Relaxed structures: P63/mmc Hf2S(0001) on Pnma SrCaSn(001)

9 cells of Hf2S(0001) on 2 of SrCaSn(001), with [2-1-10] along [1-10]; the film is strained by +1.8% and −3.7% in the plane and +0.5% along its normal. The learned potential PET-MAD placed the film on the substrate, for up to three pairs of terminations. DFT then relaxed up to 6 Å on each side of the interface, with the rest of the substrate held and the rest of the film rigid, and the same atoms of each slab alone.

The interface (20 Ca, 36 Hf, 18 S, 20 Sn and 20 Sr atoms), relaxed in r2SCAN+rVV10:
114
Lattice="5.1412 8.4172 0 -5.1412 8.4172 0 0 0 48" pbc="T T F"
Sr -1.285 3.979 6.714
Sr -1.285 12.396 6.714
Sn -3.855 10.487 7.444
Sn 1.286 10.487 7.444
Ca -3.862 7.352 7.545
Ca 1.28 7.352 7.545
Ca -1.286 9.602 9.01
Ca 3.856 9.602 9.01
Sn -1.289 6.388 9.279
Sn 3.852 6.388 9.279
Sr 1.285 4.063 10.097
Sr 1.285 12.48 10.097
Sr -3.855 8.272 11.35
Sr 1.287 8.272 11.35
Sn -1.285 2.221 12.077
Sn -1.285 10.638 12.077
Ca -1.285 5.463 12.45
Ca -1.285 13.88 12.45
Ca 1.285 2.954 13.81
Ca 1.285 11.371 13.81
Sn 1.285 6.196 14.183
Sn 1.285 14.613 14.183
Sr -1.285 8.599 14.882
Sr 3.856 8.599 14.882
Sr -1.285 4.39 16.182
Sr -1.285 12.808 16.182
Sn -3.856 10.405 16.881
Sn 1.285 10.405 16.881
Ca -3.856 7.162 17.253
Ca 1.285 7.162 17.253
Ca -1.285 9.672 18.614
Ca 3.856 9.672 18.614
Sn -1.285 6.43 18.986
Sn 3.856 6.43 18.986
Sr 1.285 4.027 19.685
Sr 1.285 12.444 19.685
Sr -3.856 8.235 20.985
Sr 1.285 8.235 20.985
Sn -1.285 2.221 21.684
Sn -1.285 10.638 21.684
Ca -1.285 5.463 22.057
Ca -1.285 13.88 22.057
Ca 1.285 2.954 23.417
Ca 1.285 11.371 23.417
Sn 1.285 6.196 23.79
Sn 1.285 14.613 23.79
Sr 3.854 8.595 24.449
Sr -1.288 8.58 24.502
Sr -1.288 4.4 25.615
Sr -1.285 12.774 25.696
Sn -3.899 10.231 26.285
Sn 1.309 10.228 26.295
Ca 1.332 7.247 27.142
Ca -3.905 7.252 27.145
Ca 3.87 9.498 28.41
Ca -1.316 9.714 28.391
Sr 1.086 3.96 28.645
Sr 1.492 12.359 28.651
Sn -1.296 6.451 28.828
Sn -1.288 14.435 28.884
Hf -2.778 7.837 31.297
Hf 0.537 7.803 31.268
Hf -1.1 4.849 31.387
Hf 3.993 7.841 31.351
Hf 0.596 2.063 31.474
Hf 2.371 4.846 31.468
Hf -1.131 10.53 31.546
Hf 2.281 10.488 31.477
Hf 0.46 13.304 31.488
Hf -1.126 6.864 33.692
Hf 2.289 6.866 33.694
Hf 0.576 15.297 33.699
Hf 0.586 4.035 33.787
Hf -2.855 9.645 33.805
Hf 0.586 9.635 33.794
Hf 4.004 9.664 33.797
Hf -1.139 12.452 33.838
Hf 2.286 12.464 33.767
S -1.139 3.156 35.549
S -2.849 5.961 35.508
S 0.579 5.962 35.514
S -4.567 8.742 35.542
S -1.133 8.736 35.539
S 2.293 8.738 35.537
S -1.136 14.387 35.523
S -2.859 11.561 35.568
S 0.59 11.56 35.558
Hf 0.578 4.044 37.309
Hf -1.136 6.85 37.309
Hf 2.292 6.85 37.309
Hf -2.849 9.655 37.309
Hf 0.578 9.655 37.309
Hf 4.005 9.655 37.309
Hf -1.136 12.461 37.309
Hf 2.292 12.461 37.309
Hf 0.578 15.267 37.309
Hf 0.576 2.111 39.724
Hf -1.138 4.917 39.724
Hf 2.29 4.917 39.724
Hf -2.851 7.723 39.724
Hf 0.576 7.723 39.724
Hf 4.003 7.723 39.724
Hf -1.138 10.528 39.724
Hf 2.29 10.528 39.724
Hf 0.576 13.334 39.724
S -1.141 3.001 41.277
S -2.855 5.806 41.277
S 0.573 5.806 41.277
S -4.569 8.612 41.277
S -1.141 8.612 41.277
S 2.286 8.612 41.277
S -2.855 11.418 41.277
S 0.573 11.418 41.277
S -1.141 14.224 41.277

The strained slab of P63/mmc Hf2S(0001) alone (36 Hf and 18 S atoms), relaxed in r2SCAN+rVV10:
54
Lattice="5.1412 8.4172 0 -5.1412 8.4172 0 0 0 23.04" pbc="T T F"
Hf 0.575 2.107 6.593
Hf -1.138 4.913 6.593
Hf 2.289 4.913 6.593
Hf -2.852 7.718 6.593
Hf 0.575 7.718 6.593
Hf 4.003 7.718 6.593
Hf -1.138 10.524 6.593
Hf 2.289 10.524 6.593
Hf 0.575 13.33 6.593
Hf 0.574 4.035 8.921
Hf -1.139 6.84 8.921
Hf 2.288 6.84 8.921
Hf -2.853 9.646 8.921
Hf 0.574 9.646 8.921
Hf 4.002 9.646 8.921
Hf -1.139 12.452 8.921
Hf 2.288 12.452 8.921
Hf 0.574 15.257 8.921
S -1.14 3.135 10.701
S -2.854 5.941 10.701
S 0.574 5.941 10.701
S -4.567 8.747 10.701
S -1.14 8.747 10.701
S 2.288 8.747 10.701
S -2.854 11.553 10.701
S 0.574 11.553 10.701
S -1.14 14.358 10.701
Hf 0.574 4.037 12.475
Hf -1.14 6.843 12.475
Hf 2.288 6.843 12.475
Hf -2.853 9.648 12.475
Hf 0.574 9.648 12.475
Hf 4.001 9.648 12.475
Hf -1.14 12.454 12.475
Hf 2.288 12.454 12.475
Hf 0.574 15.26 12.475
Hf 0.572 2.104 14.89
Hf -1.142 4.91 14.89
Hf 2.286 4.91 14.89
Hf -2.855 7.716 14.89
Hf 0.572 7.716 14.89
Hf 4 7.716 14.89
Hf -1.142 10.521 14.89
Hf 2.286 10.521 14.89
Hf 0.572 13.327 14.89
S -1.145 2.994 16.443
S -2.859 5.799 16.443
S 0.569 5.799 16.443
S -4.573 8.605 16.443
S -1.145 8.605 16.443
S 2.282 8.605 16.443
S -2.859 11.411 16.443
S 0.569 11.411 16.443
S -1.145 14.216 16.443

The interface (20 Ca, 36 Hf, 18 S, 20 Sn and 20 Sr atoms), relaxed in r2SCAN+rVV10:
114
Lattice="5.1412 8.4172 0 -5.1412 8.4172 0 0 0 48" pbc="T T F"
Sr -1.285 3.979 6.931
Sr -1.285 12.396 6.931
Sn -3.855 10.487 7.662
Sn 1.286 10.487 7.662
Ca -3.862 7.352 7.762
Ca 1.28 7.352 7.762
Ca -1.286 9.602 9.227
Ca 3.856 9.602 9.227
Sn -1.289 6.388 9.497
Sn 3.852 6.388 9.497
Sr 1.285 4.063 10.315
Sr 1.285 12.48 10.315
Sr -3.855 8.272 11.568
Sr 1.287 8.272 11.568
Sn -1.285 2.221 12.295
Sn -1.285 10.638 12.295
Ca -1.285 5.463 12.668
Ca -1.285 13.88 12.668
Ca 1.285 2.954 14.028
Ca 1.285 11.371 14.028
Sn 1.285 6.196 14.4
Sn 1.285 14.613 14.4
Sr -1.285 8.599 15.099
Sr 3.856 8.599 15.099
Sr -1.285 4.39 16.399
Sr -1.285 12.808 16.399
Sn -3.856 10.405 17.098
Sn 1.285 10.405 17.098
Ca -3.856 7.162 17.471
Ca 1.285 7.162 17.471
Ca -1.285 9.672 18.831
Ca 3.856 9.672 18.831
Sn -1.285 6.43 19.204
Sn 3.856 6.43 19.204
Sr 1.285 4.027 19.903
Sr 1.285 12.444 19.903
Sr -3.856 8.235 21.203
Sr 1.285 8.235 21.203
Sn -1.285 2.221 21.902
Sn -1.285 10.638 21.902
Ca -1.285 5.463 22.274
Ca -1.285 13.88 22.274
Ca 1.285 2.954 23.634
Ca 1.285 11.371 23.634
Sn 1.285 6.196 24.007
Sn 1.285 14.613 24.007
Sr -1.285 8.655 24.678
Sr 3.859 8.576 24.896
Sr -1.283 12.736 25.818
Sr -1.285 4.181 25.917
Sn -3.759 10.339 26.635
Sn 1.19 10.337 26.636
Ca 1.098 7.268 27.141
Ca -3.66 7.273 27.151
Sn 3.86 6.596 28.223
Sn -1.279 5.78 28.64
Ca 3.861 9.971 28.951
Sr 1.73 4.101 29.095
Sr 0.855 12.519 29.096
Ca -1.273 9.238 29.197
S -1.275 11.371 31.017
S 0.361 2.866 31.181
S -1.275 5.735 31.177
S 2.164 5.797 31.24
S -3.017 8.508 31.151
S 0.468 8.508 31.152
S 3.867 8.468 31.212
S 2.231 11.284 31.18
S 0.429 14.214 31.242
Hf 0.447 4.818 32.801
Hf -1.274 7.653 32.802
Hf -2.983 10.437 32.777
Hf 0.434 10.437 32.777
Hf -1.274 13.244 32.818
Hf 2.145 13.235 32.802
Hf 2.143 7.654 32.855
Hf 3.866 10.406 32.865
Hf 0.45 16.072 32.855
Hf 0.456 1.162 35.218
Hf -1.274 3.96 35.21
Hf 2.149 3.955 35.199
Hf -2.982 6.763 35.212
Hf 0.433 6.763 35.212
Hf 3.867 6.768 35.221
Hf -1.274 9.58 35.189
Hf 2.137 9.579 35.218
Hf 0.443 12.373 35.199
S 0.439 3.062 37.001
S -1.274 5.867 37.001
S 2.153 5.867 37.001
S -2.988 8.673 37.001
S 0.439 8.673 37.001
S 3.867 8.673 37.001
S -1.274 11.479 37.001
S 2.153 11.479 37.001
S 0.439 14.284 37.001
Hf 0.441 1.154 38.771
Hf -1.272 3.96 38.771
Hf 2.155 3.96 38.771
Hf -2.986 6.766 38.771
Hf 0.441 6.766 38.771
Hf 3.869 6.766 38.771
Hf -1.272 9.572 38.771
Hf 2.155 9.572 38.771
Hf 0.441 12.377 38.771
Hf 0.445 4.836 41.088
Hf -1.268 7.642 41.088
Hf 2.159 7.642 41.088
Hf -2.982 10.448 41.088
Hf 0.445 10.448 41.088
Hf 3.873 10.448 41.088
Hf -1.268 13.253 41.088
Hf 2.159 13.253 41.088
Hf 0.445 16.059 41.088

The strained slab of P63/mmc Hf2S(0001) alone (36 Hf and 18 S atoms), relaxed in r2SCAN+rVV10:
54
Lattice="5.1412 8.4172 0 -5.1412 8.4172 0 0 0 23.04" pbc="T T F"
S 0.437 2.868 6.57
S -1.276 5.674 6.57
S 2.151 5.674 6.57
S -2.99 8.48 6.57
S 0.437 8.48 6.57
S 3.865 8.48 6.57
S -1.277 11.286 6.57
S 2.151 11.285 6.57
S 0.437 14.091 6.57
Hf 0.437 4.804 8.113
Hf -1.276 7.61 8.113
Hf 2.151 7.61 8.112
Hf -2.99 10.415 8.113
Hf 0.437 10.415 8.113
Hf 3.865 10.415 8.113
Hf -1.277 13.221 8.112
Hf 2.151 13.221 8.112
Hf 0.437 16.027 8.113
Hf 0.437 1.157 10.592
Hf -1.277 3.963 10.592
Hf 2.151 3.962 10.592
Hf -2.99 6.768 10.592
Hf 0.437 6.768 10.592
Hf 3.864 6.768 10.592
Hf -1.277 9.574 10.592
Hf 2.151 9.574 10.592
Hf 0.437 12.38 10.592
S 0.437 3.062 12.357
S -1.277 5.868 12.357
S 2.151 5.868 12.357
S -2.991 8.674 12.357
S 0.437 8.674 12.357
S 3.864 8.674 12.357
S -1.277 11.479 12.357
S 2.151 11.479 12.357
S 0.437 14.285 12.357
Hf 0.439 1.155 14.128
Hf -1.275 3.961 14.128
Hf 2.153 3.961 14.128
Hf -2.989 6.766 14.128
Hf 0.439 6.766 14.128
Hf 3.866 6.766 14.128
Hf -1.275 9.572 14.128
Hf 2.153 9.572 14.128
Hf 0.439 12.378 14.128
Hf 0.443 4.837 16.445
Hf -1.271 7.643 16.445
Hf 2.157 7.643 16.445
Hf -2.984 10.448 16.445
Hf 0.443 10.448 16.445
Hf 3.871 10.448 16.445
Hf -1.271 13.254 16.445
Hf 2.157 13.254 16.445
Hf 0.443 16.06 16.445
